Relaxed crystal structures

Tb3Ni6Al2 (Im-3m), relaxed in r2SCAN:
{"group": "Im-3m", "cell": {"a": 8.877}, "sites": [["Tb", "12e", 0.2941, 0, 0], ["Ni", "24h", 0, 0.3339, 0.3339], ["Al", "8c", 0.25, 0.25, 0.25]]}
